Relaxed structures from a DFT study of SF4 adsorbed on bare anatase TiO2(101)

They can include metastable forms and reference structures, such as a clean host or a free molecule. Learned potentials proposed many of the starting structures, and made any amorphous part.

A slab (F4O96STi48), relaxed in r2SCAN+rVV10 with the first 36 atoms held:
149
Lattice="11.3252 0 0 0 10.2475 0 0 0 34" pbc="T T F"
O 3.773 1.525 5
O 7.548 1.525 5
O 11.323 1.525 5
O 1.885 6.649 5
O 5.661 6.649 5
O 9.436 6.649 5
O 1.886 3.627 5.66
O 5.661 3.627 5.66
O 9.436 3.627 5.66
O 3.773 8.751 5.66
O 7.548 8.751 5.66
O 11.323 8.751 5.66
Ti 3.774 3.12 5.878
Ti 7.549 3.12 5.878
Ti 11.324 3.12 5.878
Ti 1.886 8.243 5.878
Ti 5.661 8.243 5.878
Ti 9.436 8.243 5.878
Ti 3.773 0.345 6.408
Ti 7.548 0.345 6.408
Ti 11.323 0.345 6.408
O 3.773 5.083 6.402
O 7.548 5.083 6.402
O 11.323 5.083 6.402
Ti 1.885 5.469 6.408
Ti 5.66 5.469 6.408
Ti 9.435 5.469 6.408
O 1.886 10.207 6.402
O 5.661 10.207 6.402
O 9.436 10.207 6.402
O 3.773 2.171 7.378
O 7.549 2.171 7.378
O 11.324 2.171 7.378
O 1.886 7.295 7.378
O 5.661 7.295 7.378
O 9.436 7.295 7.378
O 3.774 10.168 8.45
O 7.548 10.166 8.448
O 1.885 5.035 8.467
O 5.66 5.039 8.452
O 9.438 5.038 8.453
O 11.322 10.168 8.451
Ti -0.001 1.671 9.32
Ti 3.77 1.682 9.307
Ti 7.55 1.673 9.319
Ti 1.881 6.76 9.314
Ti 5.663 6.795 9.321
Ti 9.438 6.793 9.322
O 1.887 2.071 9.377
O 5.659 2.071 9.371
O 9.436 2.071 9.373
O -0.001 7.189 9.372
O 3.771 7.191 9.368
O 7.548 7.192 9.368
O 7.548 3.565 9.948
O 1.885 8.691 9.933
O 5.66 8.688 9.937
O 9.437 8.688 9.937
O 3.774 3.564 9.951
O 11.323 3.564 9.954
Ti 5.661 3.953 9.994
Ti 9.438 3.953 9.997
Ti 0.006 9.071 9.989
Ti 3.763 9.059 9.976
Ti 7.549 9.073 9.984
Ti 1.883 3.936 10.059
O 0.006 0.614 10.845
O 3.764 0.615 10.842
O 7.548 0.61 10.839
O 5.659 5.736 10.845
O 9.434 5.735 10.845
O 1.887 5.736 10.856
O 1.886 3.526 12.003
O 5.656 3.534 11.964
O 9.443 3.534 11.968
O 0.001 8.66 11.951
O 3.77 8.66 11.95
O 7.547 8.656 11.953
Ti 3.766 0.237 12.75
Ti 7.55 0.199 12.801
Ti 11.324 0.202 12.803
Ti 1.874 5.262 12.815
Ti 5.67 5.32 12.814
Ti 9.439 5.318 12.818
O 1.888 0.58 12.896
O 5.658 0.59 12.854
O 9.436 0.586 12.859
O 3.77 5.701 12.866
O 7.548 5.702 12.86
O 11.323 5.698 12.861
O 7.55 2.079 13.42
O 1.885 7.204 13.428
O 5.659 7.195 13.435
O 9.435 7.197 13.428
Ti 3.756 7.569 13.444
O 3.775 2.071 13.466
O 11.322 2.069 13.468
Ti 5.666 2.478 13.488
Ti 9.438 2.478 13.496
Ti 0.008 7.596 13.473
Ti 7.55 7.603 13.478
Ti 1.88 2.434 13.674
O 3.786 9.365 14.33
O 7.543 9.357 14.339
O 11.311 9.352 14.335
O 5.661 4.239 14.354
O 9.436 4.238 14.359
O 1.875 4.252 14.387
O 5.714 2.001 15.432
O 9.404 1.998 15.44
O 0.001 7.111 15.417
O 3.758 7.135 15.435
O 7.551 7.11 15.431
O 1.881 2.013 15.533
Ti 3.736 9.082 16.208
O 1.885 9.364 16.346
Ti 1.855 3.759 16.405
Ti 5.679 3.824 16.395
Ti 9.441 3.826 16.405
O 3.768 4.238 16.375
O 7.542 4.217 16.407
O 11.32 4.211 16.42
Ti 7.54 8.938 16.383
Ti 11.314 8.969 16.359
O 5.664 9.335 16.365
O 9.424 9.338 16.362
Ti 5.691 1.049 16.929
Ti 9.424 1.048 16.941
Ti 3.747 6.103 16.863
Ti 0.006 6.19 16.93
Ti 7.549 6.174 16.937
O 3.812 0.55 17.074
O 11.285 0.551 17.137
O 5.643 5.676 17.148
O 9.433 5.677 17.147
O 7.547 0.524 17.186
O 1.893 5.694 17.157
Ti 1.858 0.987 17.338
O 5.647 2.653 17.802
O 9.426 2.654 17.81
O 3.757 7.815 17.845
O 7.527 7.774 17.806
O 11.322 7.797 17.779
O 1.884 2.716 17.895
F 1.972 0.187 18.949
S 3.787 8.413 19.506
F 2.383 7.766 19.703
F 4.689 7.17 19.856
F 3.783 8.788 21.113

A slab (F4O96STi48), relaxed in r2SCAN+rVV10 with the first 36 atoms held:
149
Lattice="11.3252 0 0 0 10.2475 0 0 0 34" pbc="T T F"
O 3.773 1.525 5
O 7.548 1.525 5
O 11.323 1.525 5
O 1.885 6.649 5
O 5.661 6.649 5
O 9.436 6.649 5
O 1.886 3.627 5.66
O 5.661 3.627 5.66
O 9.436 3.627 5.66
O 3.773 8.751 5.66
O 7.548 8.751 5.66
O 11.323 8.751 5.66
Ti 3.774 3.12 5.878
Ti 7.549 3.12 5.878
Ti 11.324 3.12 5.878
Ti 1.886 8.243 5.878
Ti 5.661 8.243 5.878
Ti 9.436 8.243 5.878
Ti 3.773 0.345 6.408
Ti 7.548 0.345 6.408
Ti 11.323 0.345 6.408
O 3.773 5.083 6.402
O 7.548 5.083 6.402
O 11.323 5.083 6.402
Ti 1.885 5.469 6.408
Ti 5.66 5.469 6.408
Ti 9.435 5.469 6.408
O 1.886 10.207 6.402
O 5.661 10.207 6.402
O 9.436 10.207 6.402
O 3.773 2.171 7.378
O 7.549 2.171 7.378
O 11.324 2.171 7.378
O 1.886 7.295 7.378
O 5.661 7.295 7.378
O 9.436 7.295 7.378
O 3.773 10.166 8.448
O 11.324 10.168 8.45
O 1.885 5.039 8.452
O 5.663 5.038 8.453
O 9.435 5.035 8.467
O 7.547 10.167 8.451
Ti 3.775 1.673 9.319
Ti 7.549 1.671 9.32
Ti 11.321 1.682 9.307
Ti 1.888 6.794 9.321
Ti 5.663 6.793 9.322
Ti 9.431 6.76 9.314
O 1.884 2.071 9.371
O 5.661 2.071 9.372
O 9.437 2.07 9.377
O 3.773 7.191 9.368
O 7.55 7.189 9.372
O 11.322 7.191 9.368
O 3.773 3.565 9.948
O 1.885 8.687 9.937
O 5.662 8.688 9.938
O 9.436 8.691 9.933
O 7.548 3.564 9.954
O 11.324 3.563 9.951
Ti 1.887 3.953 9.994
Ti 5.663 3.953 9.997
Ti 3.775 9.073 9.984
Ti 7.557 9.071 9.989
Ti 11.313 9.059 9.976
Ti 9.434 3.936 10.059
O 3.773 0.609 10.84
O 7.557 0.613 10.845
O 11.315 0.615 10.842
O 1.884 5.736 10.845
O 5.659 5.735 10.845
O 9.438 5.735 10.856
O 1.881 3.534 11.964
O 5.668 3.533 11.968
O 9.436 3.525 12.003
O 3.772 8.656 11.953
O 7.551 8.659 11.951
O 11.321 8.659 11.951
Ti 3.775 0.198 12.801
Ti 7.549 0.201 12.803
Ti 11.316 0.236 12.75
Ti 1.895 5.319 12.814
Ti 5.664 5.318 12.817
Ti 9.424 5.262 12.815
O 1.883 0.589 12.853
O 5.661 0.586 12.859
O 9.438 0.579 12.897
O 3.773 5.701 12.859
O 7.549 5.698 12.861
O 11.32 5.701 12.866
O 3.775 2.079 13.42
O 1.884 7.194 13.435
O 5.66 7.197 13.428
O 9.436 7.203 13.429
Ti 11.308 7.569 13.445
O 0 2.071 13.465
O 7.547 2.068 13.468
Ti 1.891 2.477 13.488
Ti 5.663 2.477 13.495
Ti 3.776 7.602 13.478
Ti 7.559 7.595 13.473
Ti 9.431 2.434 13.673
O 0.012 9.365 14.331
O 3.768 9.356 14.339
O 7.536 9.351 14.335
O 1.887 4.238 14.354
O 5.661 4.238 14.359
O 9.425 4.251 14.387
O 1.939 2 15.431
O 5.63 1.997 15.439
O 3.777 7.109 15.431
O 7.551 7.11 15.417
O 11.309 7.134 15.437
O 9.431 2.013 15.532
Ti 11.285 9.081 16.209
O 9.436 9.363 16.346
Ti 1.904 3.823 16.395
Ti 5.666 3.825 16.404
Ti 9.405 3.758 16.405
O 3.767 4.216 16.406
O 7.545 4.21 16.419
O 11.318 4.237 16.375
Ti 3.765 8.937 16.382
Ti 7.538 8.968 16.359
O 1.89 9.334 16.366
O 5.649 9.337 16.363
Ti 1.916 1.048 16.929
Ti 5.649 1.047 16.941
Ti 11.298 6.102 16.864
Ti 3.774 6.173 16.937
Ti 7.556 6.189 16.93
O 0.037 0.549 17.074
O 7.51 0.55 17.136
O 1.868 5.675 17.149
O 5.659 5.676 17.147
O 3.772 0.523 17.185
O 9.442 5.694 17.156
Ti 9.408 0.987 17.337
O 1.872 2.652 17.801
O 5.651 2.653 17.809
O 3.751 7.772 17.806
O 7.546 7.796 17.779
O 11.305 7.813 17.848
O 9.434 2.715 17.895
F 9.523 0.187 18.948
S -0.001 8.401 19.512
F 9.912 7.77 19.692
F 0.882 7.145 19.866
F 11.307 8.77 21.121

A slab (F4O96STi48), relaxed in r2SCAN+rVV10 with the first 36 atoms held:
149
Lattice="11.3252 0 0 0 10.2475 0 0 0 34" pbc="T T F"
O 3.773 1.525 5
O 7.548 1.525 5
O 11.323 1.525 5
O 1.885 6.649 5
O 5.661 6.649 5
O 9.436 6.649 5
O 1.886 3.627 5.66
O 5.661 3.627 5.66
O 9.436 3.627 5.66
O 3.773 8.751 5.66
O 7.548 8.751 5.66
O 11.323 8.751 5.66
Ti 3.774 3.12 5.878
Ti 7.549 3.12 5.878
Ti 11.324 3.12 5.878
Ti 1.886 8.243 5.878
Ti 5.661 8.243 5.878
Ti 9.436 8.243 5.878
Ti 3.773 0.345 6.408
Ti 7.548 0.345 6.408
Ti 11.323 0.345 6.408
O 3.773 5.083 6.402
O 7.548 5.083 6.402
O 11.323 5.083 6.402
Ti 1.885 5.469 6.408
Ti 5.66 5.469 6.408
Ti 9.435 5.469 6.408
O 1.886 10.207 6.402
O 5.661 10.207 6.402
O 9.436 10.207 6.402
O 3.773 2.171 7.378
O 7.549 2.171 7.378
O 11.324 2.171 7.378
O 1.886 7.295 7.378
O 5.661 7.295 7.378
O 9.436 7.295 7.378
O 5.661 5.042 8.448
O 1.886 5.043 8.451
O 9.435 5.043 8.451
O 3.772 10.162 8.451
O 7.55 10.162 8.451
O 11.323 10.159 8.463
Ti 11.323 1.649 9.317
Ti 3.773 1.67 9.32
Ti 7.549 1.67 9.32
Ti 1.885 6.797 9.319
Ti 5.661 6.796 9.32
Ti 9.437 6.797 9.319
O 1.884 2.066 9.372
O 5.661 2.069 9.368
O 9.438 2.066 9.372
O 3.773 7.195 9.37
O 7.549 7.195 9.37
O 11.323 7.194 9.374
O 3.772 3.565 9.938
O 7.549 3.565 9.938
O 11.323 3.566 9.934
O 5.661 8.689 9.947
Ti 1.88 3.946 9.985
Ti 5.661 3.95 9.986
Ti 9.442 3.946 9.985
O 1.885 8.687 9.951
O 9.436 8.687 9.952
Ti 3.773 9.076 9.992
Ti 7.549 9.076 9.992
Ti 11.324 9.065 10.033
O 3.775 0.61 10.842
O 7.547 0.61 10.842
O 1.88 5.737 10.845
O 5.661 5.734 10.841
O 9.442 5.737 10.845
O 11.323 0.607 10.852
O 1.881 3.534 11.951
O 5.661 3.533 11.953
O 9.44 3.534 11.951
O 11.323 8.642 11.997
O 3.766 8.654 11.962
O 7.555 8.654 11.962
Ti 3.775 0.191 12.812
Ti 7.546 0.191 12.812
Ti 11.323 0.155 12.812
Ti 1.883 5.328 12.796
Ti 5.661 5.318 12.805
Ti 9.439 5.328 12.796
O 1.884 0.572 12.858
O 5.661 0.572 12.86
O 9.438 0.572 12.859
O 3.771 5.705 12.859
O 7.55 5.705 12.859
O 11.323 5.704 12.884
O 3.775 2.072 13.417
O 7.547 2.072 13.417
O 11.323 2.07 13.436
O 5.661 7.2 13.42
Ti 1.878 2.46 13.461
Ti 5.661 2.474 13.476
Ti 9.444 2.46 13.461
O 1.886 7.189 13.468
O 9.435 7.189 13.467
Ti 3.775 7.598 13.488
Ti 7.547 7.598 13.488
Ti 11.324 7.572 13.605
O 1.887 4.223 14.339
O 5.661 4.228 14.342
O 9.434 4.223 14.339
O 3.772 9.357 14.354
O 7.55 9.357 14.354
O 11.323 9.364 14.376
O 1.915 1.986 15.412
O 5.661 1.978 15.426
O 9.406 1.986 15.411
O 3.812 7.116 15.431
O 7.51 7.116 15.431
O 11.323 7.121 15.52
Ti 1.878 3.859 16.323
Ti 9.443 3.858 16.323
Ti 5.661 3.805 16.387
O 3.777 4.196 16.373
O 7.545 4.196 16.374
O 11.323 4.223 16.367
Ti 3.774 8.94 16.398
Ti 7.547 8.939 16.398
Ti 11.323 8.919 16.395
O 1.889 9.34 16.4
O 5.661 9.332 16.401
O 9.432 9.34 16.4
Ti 1.886 1.039 16.902
Ti 5.661 1.037 16.93
Ti 9.435 1.039 16.902
Ti 3.788 6.161 16.926
Ti 7.533 6.161 16.927
O 11.323 0.564 17.121
O 1.917 5.67 17.094
O 9.405 5.669 17.094
O 3.771 0.543 17.156
O 7.55 0.543 17.156
O 5.661 5.638 17.174
Ti 11.323 6.163 17.18
O 5.661 2.638 17.803
O 1.829 2.659 17.797
O 9.493 2.659 17.796
O 3.771 7.763 17.803
O 7.55 7.762 17.803
O 11.323 7.84 17.868
F 11.324 5.361 18.961
S 0.001 3.272 19.351
F 0.003 1.753 19.795
F 1.152 3.639 20.329
F 10.178 3.637 20.333

A slab (F4O96STi48), relaxed in r2SCAN+rVV10 with the first 36 atoms held:
149
Lattice="11.3252 0 0 0 10.2475 0 0 0 34" pbc="T T F"
O 3.773 1.525 5
O 7.548 1.525 5
O 11.323 1.525 5
O 1.885 6.649 5
O 5.661 6.649 5
O 9.436 6.649 5
O 1.886 3.627 5.66
O 5.661 3.627 5.66
O 9.436 3.627 5.66
O 3.773 8.751 5.66
O 7.548 8.751 5.66
O 11.323 8.751 5.66
Ti 3.774 3.12 5.878
Ti 7.549 3.12 5.878
Ti 11.324 3.12 5.878
Ti 1.886 8.243 5.878
Ti 5.661 8.243 5.878
Ti 9.436 8.243 5.878
Ti 3.773 0.345 6.408
Ti 7.548 0.345 6.408
Ti 11.323 0.345 6.408
O 3.773 5.083 6.402
O 7.548 5.083 6.402
O 11.323 5.083 6.402
Ti 1.885 5.469 6.408
Ti 5.66 5.469 6.408
Ti 9.435 5.469 6.408
O 1.886 10.207 6.402
O 5.661 10.207 6.402
O 9.436 10.207 6.402
O 3.773 2.171 7.378
O 7.549 2.171 7.378
O 11.324 2.171 7.378
O 1.886 7.295 7.378
O 5.661 7.295 7.378
O 9.436 7.295 7.378
O 1.886 5.042 8.447
O 5.661 5.044 8.451
O 9.437 5.043 8.453
O 3.776 10.163 8.452
O 7.547 10.158 8.465
O 11.321 10.163 8.451
Ti 3.775 1.671 9.32
Ti 7.55 1.653 9.308
Ti 11.324 1.672 9.319
Ti 1.886 6.796 9.319
Ti 5.659 6.795 9.32
Ti 9.436 6.793 9.32
O 1.886 2.07 9.368
O 5.665 2.066 9.373
O 9.434 2.067 9.373
O 3.774 7.197 9.371
O 7.548 7.196 9.373
O 11.323 7.195 9.37
O 3.776 3.566 9.936
O 7.549 3.565 9.934
O 11.323 3.566 9.938
O 1.885 8.689 9.95
Ti 1.887 3.95 9.986
Ti 5.668 3.948 9.99
Ti 9.431 3.949 9.994
O 5.661 8.687 9.956
O 9.434 8.688 9.951
Ti 3.773 9.078 9.996
Ti 7.548 9.056 10.032
Ti 11.322 9.075 9.992
O 0.001 0.612 10.841
O 3.774 0.613 10.843
O 1.886 5.734 10.838
O 5.67 5.739 10.846
O 9.424 5.741 10.848
O 7.553 0.606 10.852
O 1.889 3.535 11.951
O 5.666 3.539 11.952
O 9.434 3.539 11.955
O 7.55 8.643 12.012
O 3.781 8.661 11.966
O 11.306 8.657 11.959
Ti 0.004 0.201 12.806
Ti 3.778 0.199 12.814
Ti 7.553 0.178 12.774
Ti 1.885 5.322 12.803
Ti 5.654 5.327 12.805
Ti 9.437 5.328 12.809
O 1.891 0.581 12.857
O 5.668 0.582 12.852
O 9.435 0.575 12.865
O 3.774 5.712 12.857
O 7.546 5.718 12.899
O 11.32 5.714 12.853
O 0.001 2.077 13.419
O 3.776 2.078 13.425
O 7.553 2.079 13.427
O 1.886 7.207 13.407
Ti 1.89 2.48 13.479
Ti 5.673 2.471 13.472
Ti 9.431 2.472 13.478
O 5.656 7.193 13.478
O 9.434 7.192 13.499
Ti 0.001 7.604 13.486
Ti 3.769 7.607 13.494
Ti 7.542 7.556 13.621
O 1.887 4.235 14.336
O 5.656 4.23 14.336
O 9.438 4.233 14.336
O 0.019 9.365 14.343
O 3.791 9.369 14.357
O 7.538 9.392 14.378
O 1.883 1.987 15.43
O 5.654 1.994 15.416
O 9.457 2.002 15.423
O 0.067 7.129 15.427
O 3.715 7.13 15.434
O 7.509 7.189 15.572
O 0.013 4.212 16.349
Ti 7.568 9.006 16.273
O 9.453 9.389 16.312
Ti 1.882 3.81 16.39
Ti 5.626 3.844 16.352
Ti 9.467 3.846 16.36
O 3.757 4.209 16.357
O 7.547 4.273 16.37
Ti 3.782 8.955 16.403
Ti 11.323 8.967 16.378
O 1.89 9.342 16.401
O 5.677 9.335 16.434
Ti 1.89 1.044 16.937
Ti 5.667 1.071 16.933
Ti 9.445 1.075 16.939
Ti 0.014 6.182 16.925
Ti 3.744 6.179 16.933
O 7.555 0.585 17.111
O 5.612 5.691 17.075
O 9.482 5.679 17.082
O 0.004 0.547 17.168
O 3.779 0.551 17.152
O 1.879 5.649 17.187
Ti 7.535 6.021 17.173
O 1.886 2.65 17.803
O 5.655 2.681 17.776
O 9.445 2.689 17.783
O 3.776 7.777 17.807
O 11.257 7.79 17.797
O 7.788 7.925 17.919
F 7.514 5.595 18.925
F 8.972 9.508 19.169
S 8.547 8.012 19.489
F 7.131 8.275 20.098
F 9.169 8.263 21.015

A slab (F4O96STi48), relaxed in r2SCAN+rVV10 with the first 36 atoms held:
149
Lattice="11.3252 0 0 0 10.2475 0 0 0 34" pbc="T T F"
O 3.773 1.525 5
O 7.548 1.525 5
O 11.323 1.525 5
O 1.885 6.649 5
O 5.661 6.649 5
O 9.436 6.649 5
O 1.886 3.627 5.66
O 5.661 3.627 5.66
O 9.436 3.627 5.66
O 3.773 8.751 5.66
O 7.548 8.751 5.66
O 11.323 8.751 5.66
Ti 3.774 3.12 5.878
Ti 7.549 3.12 5.878
Ti 11.324 3.12 5.878
Ti 1.886 8.243 5.878
Ti 5.661 8.243 5.878
Ti 9.436 8.243 5.878
Ti 3.773 0.345 6.408
Ti 7.548 0.345 6.408
Ti 11.323 0.345 6.408
O 3.773 5.083 6.402
O 7.548 5.083 6.402
O 11.323 5.083 6.402
Ti 1.885 5.469 6.408
Ti 5.66 5.469 6.408
Ti 9.435 5.469 6.408
O 1.886 10.207 6.402
O 5.661 10.207 6.402
O 9.436 10.207 6.402
O 3.773 2.171 7.378
O 7.549 2.171 7.378
O 11.324 2.171 7.378
O 1.886 7.295 7.378
O 5.661 7.295 7.378
O 9.436 7.295 7.378
O 7.548 10.166 8.448
O 1.887 5.034 8.465
O 5.659 5.039 8.452
O 9.438 5.04 8.45
O 3.773 10.167 8.451
O 11.322 10.167 8.453
Ti 3.775 1.671 9.32
Ti 7.548 1.672 9.319
Ti 11.324 1.669 9.32
Ti 1.884 6.777 9.309
Ti 5.659 6.794 9.321
Ti 9.436 6.795 9.319
O 1.887 2.072 9.373
O 5.661 2.072 9.371
O 9.437 2.071 9.37
O 0 7.191 9.373
O 3.769 7.19 9.373
O 7.548 7.193 9.368
O 7.549 3.565 9.95
O 1.885 8.689 9.934
O 5.658 8.689 9.937
O 9.437 8.689 9.938
O 0 3.564 9.951
O 3.773 3.563 9.956
Ti 1.886 3.931 10.032
Ti 5.661 3.954 9.996
Ti 9.437 3.951 9.992
Ti 0.004 9.072 9.994
Ti 3.767 9.072 9.99
Ti 7.547 9.073 9.986
O 0.011 0.616 10.848
O 3.764 0.615 10.846
O 7.548 0.61 10.838
O 5.66 5.737 10.843
O 9.433 5.735 10.841
O 1.881 5.729 10.852
O 1.884 3.519 12.012
O 5.653 3.537 11.966
O 9.453 3.532 11.959
O 0 8.662 11.955
O 3.768 8.662 11.952
O 7.546 8.659 11.951
Ti 3.78 0.202 12.805
Ti 7.549 0.198 12.803
Ti 11.322 0.203 12.809
Ti 1.881 5.3 12.775
Ti 5.656 5.322 12.815
Ti 9.431 5.324 12.807
O 1.888 0.594 12.899
O 5.66 0.588 12.857
O 9.44 0.589 12.853
O -0.001 5.698 12.865
O 3.766 5.705 12.852
O 7.543 5.704 12.857
O 7.548 2.082 13.407
O 1.882 7.202 13.427
O 5.658 7.201 13.425
O 9.433 7.2 13.419
O 0.001 2.068 13.499
O 3.778 2.069 13.478
Ti 5.665 2.483 13.494
Ti 9.433 2.48 13.486
Ti 0.003 7.595 13.478
Ti 3.761 7.594 13.472
Ti 7.545 7.603 13.479
Ti 1.892 2.432 13.621
O 9.415 4.24 14.343
O 3.778 9.353 14.335
O 7.547 9.358 14.336
O 11.322 9.355 14.336
O 5.643 4.244 14.357
O 1.896 4.267 14.378
O 5.719 2.006 15.434
O 9.367 2.004 15.427
O 3.78 7.116 15.416
O 7.551 7.109 15.43
O 11.302 7.125 15.423
O 1.925 2.064 15.572
Ti 1.866 3.881 16.273
O 11.306 4.264 16.312
O 9.421 9.334 16.349
Ti 5.652 3.83 16.403
Ti 9.437 3.841 16.378
O 3.757 4.21 16.434
O 7.545 4.217 16.401
Ti 7.552 8.932 16.39
Ti 3.808 8.966 16.352
Ti 11.292 8.968 16.36
O 5.677 9.332 16.357
O 1.887 9.395 16.37
Ti 5.69 1.054 16.932
Ti 9.42 1.057 16.925
Ti 3.767 6.194 16.933
Ti 7.544 6.167 16.937
Ti 11.315 6.197 16.939
O 3.822 0.566 17.074
O 11.277 0.554 17.082
O 1.879 5.708 17.111
O 7.555 0.524 17.187
Ti 1.898 0.896 17.173
O 5.655 5.674 17.152
O 9.43 5.67 17.168
O 5.658 2.652 17.808
O 9.503 2.665 17.797
O 3.779 7.804 17.776
O 7.548 7.773 17.803
O 11.314 7.812 17.783
O 1.645 2.799 17.919
F 1.921 0.469 18.925
F 0.466 4.383 19.172
S 0.894 2.887 19.492
F 2.313 3.152 20.094
F 0.279 3.14 21.02

A slab (F4O96STi48), relaxed in r2SCAN+rVV10 with the first 36 atoms held:
149
Lattice="11.3252 0 0 0 10.2475 0 0 0 34" pbc="T T F"
O 3.773 1.525 5
O 7.548 1.525 5
O 11.323 1.525 5
O 1.885 6.649 5
O 5.661 6.649 5
O 9.436 6.649 5
O 1.886 3.627 5.66
O 5.661 3.627 5.66
O 9.436 3.627 5.66
O 3.773 8.751 5.66
O 7.548 8.751 5.66
O 11.323 8.751 5.66
Ti 3.774 3.12 5.878
Ti 7.549 3.12 5.878
Ti 11.324 3.12 5.878
Ti 1.886 8.243 5.878
Ti 5.661 8.243 5.878
Ti 9.436 8.243 5.878
Ti 3.773 0.345 6.408
Ti 7.548 0.345 6.408
Ti 11.323 0.345 6.408
O 3.773 5.083 6.402
O 7.548 5.083 6.402
O 11.323 5.083 6.402
Ti 1.885 5.469 6.408
Ti 5.66 5.469 6.408
Ti 9.435 5.469 6.408
O 1.886 10.207 6.402
O 5.661 10.207 6.402
O 9.436 10.207 6.402
O 3.773 2.171 7.378
O 7.549 2.171 7.378
O 11.324 2.171 7.378
O 1.886 7.295 7.378
O 5.661 7.295 7.378
O 9.436 7.295 7.378
O 1.886 5.044 8.45
O 5.661 5.042 8.448
O 9.435 5.044 8.451
O 3.773 10.162 8.452
O 7.55 10.162 8.453
O 11.323 10.158 8.467
Ti 11.319 1.636 9.314
Ti 3.775 1.671 9.32
Ti 7.551 1.669 9.322
Ti 1.883 6.806 9.307
Ti 5.663 6.796 9.319
Ti 9.437 6.795 9.32
O 1.884 2.067 9.369
O 5.661 2.068 9.368
O 9.437 2.065 9.372
O 0 7.194 9.377
O 3.772 7.195 9.371
O 7.549 7.195 9.372
O 3.772 3.564 9.937
O 7.549 3.564 9.937
O 11.323 3.567 9.933
O 5.661 8.689 9.949
Ti 1.875 3.935 9.976
Ti 5.662 3.949 9.984
Ti 9.444 3.947 9.989
O 1.887 8.687 9.951
O 9.436 8.687 9.954
Ti 3.774 9.077 9.994
Ti 7.55 9.077 9.997
Ti 11.322 9.06 10.059
O 3.772 0.612 10.845
O 7.546 0.611 10.845
O 1.877 5.739 10.842
O 5.661 5.733 10.84
O 9.444 5.737 10.845
O 0 0.612 10.856
O 1.883 3.536 11.951
O 5.66 3.532 11.953
O 9.439 3.536 11.951
O -0.001 8.649 12.003
O 3.769 8.658 11.964
O 7.556 8.657 11.968
Ti 11.312 0.138 12.815
Ti 3.783 0.196 12.814
Ti 7.552 0.194 12.817
Ti 5.663 5.322 12.801
Ti 9.437 5.325 12.804
Ti 1.879 5.36 12.751
O 1.883 0.577 12.866
O 5.661 0.578 12.859
O 9.436 0.574 12.861
O 0.001 5.703 12.897
O 3.771 5.713 12.854
O 7.549 5.709 12.859
O 3.772 2.071 13.435
O 7.548 2.073 13.428
O 11.323 2.079 13.428
Ti 1.87 2.445 13.445
O 5.663 7.202 13.42
Ti 5.663 2.478 13.478
Ti 9.446 2.472 13.473
O 1.888 7.195 13.466
O 9.435 7.192 13.468
Ti 3.779 7.601 13.488
Ti 7.551 7.601 13.496
Ti 11.319 7.558 13.673
O 1.9 4.241 14.332
O 5.656 4.232 14.34
O 9.424 4.227 14.335
O 3.775 9.362 14.354
O 7.549 9.361 14.359
O 11.313 9.375 14.387
O 1.872 2.01 15.437
O 5.665 1.985 15.431
O 9.439 1.987 15.418
O 3.827 7.124 15.431
O 7.518 7.121 15.44
O 11.319 7.137 15.532
Ti 1.849 3.958 16.21
O 11.323 4.239 16.346
Ti 5.653 3.814 16.382
Ti 9.427 3.844 16.359
O 3.778 4.21 16.367
O 7.537 4.214 16.363
Ti 3.792 8.947 16.394
Ti 7.554 8.949 16.404
Ti 11.293 8.882 16.405
O 5.655 9.34 16.407
O 9.433 9.334 16.419
O 1.881 9.361 16.375
Ti 1.861 0.977 16.863
Ti 5.662 1.049 16.937
Ti 9.445 1.065 16.93
Ti 3.804 6.172 16.929
Ti 7.537 6.171 16.941
O 3.756 0.551 17.149
O 7.546 0.552 17.147
O 1.925 5.673 17.074
O 9.398 5.674 17.137
O 0.005 0.57 17.156
O 5.66 5.647 17.186
Ti 11.295 6.111 17.338
O 5.639 2.649 17.806
O 1.868 2.69 17.848
O 9.435 2.672 17.779
O 3.76 7.776 17.801
O 7.539 7.777 17.81
O 11.321 7.839 17.895
F 0.087 5.312 18.948
S 1.9 3.274 19.512
F 0.488 2.645 19.701
F 2.787 2.018 19.855
F 1.897 3.637 21.123
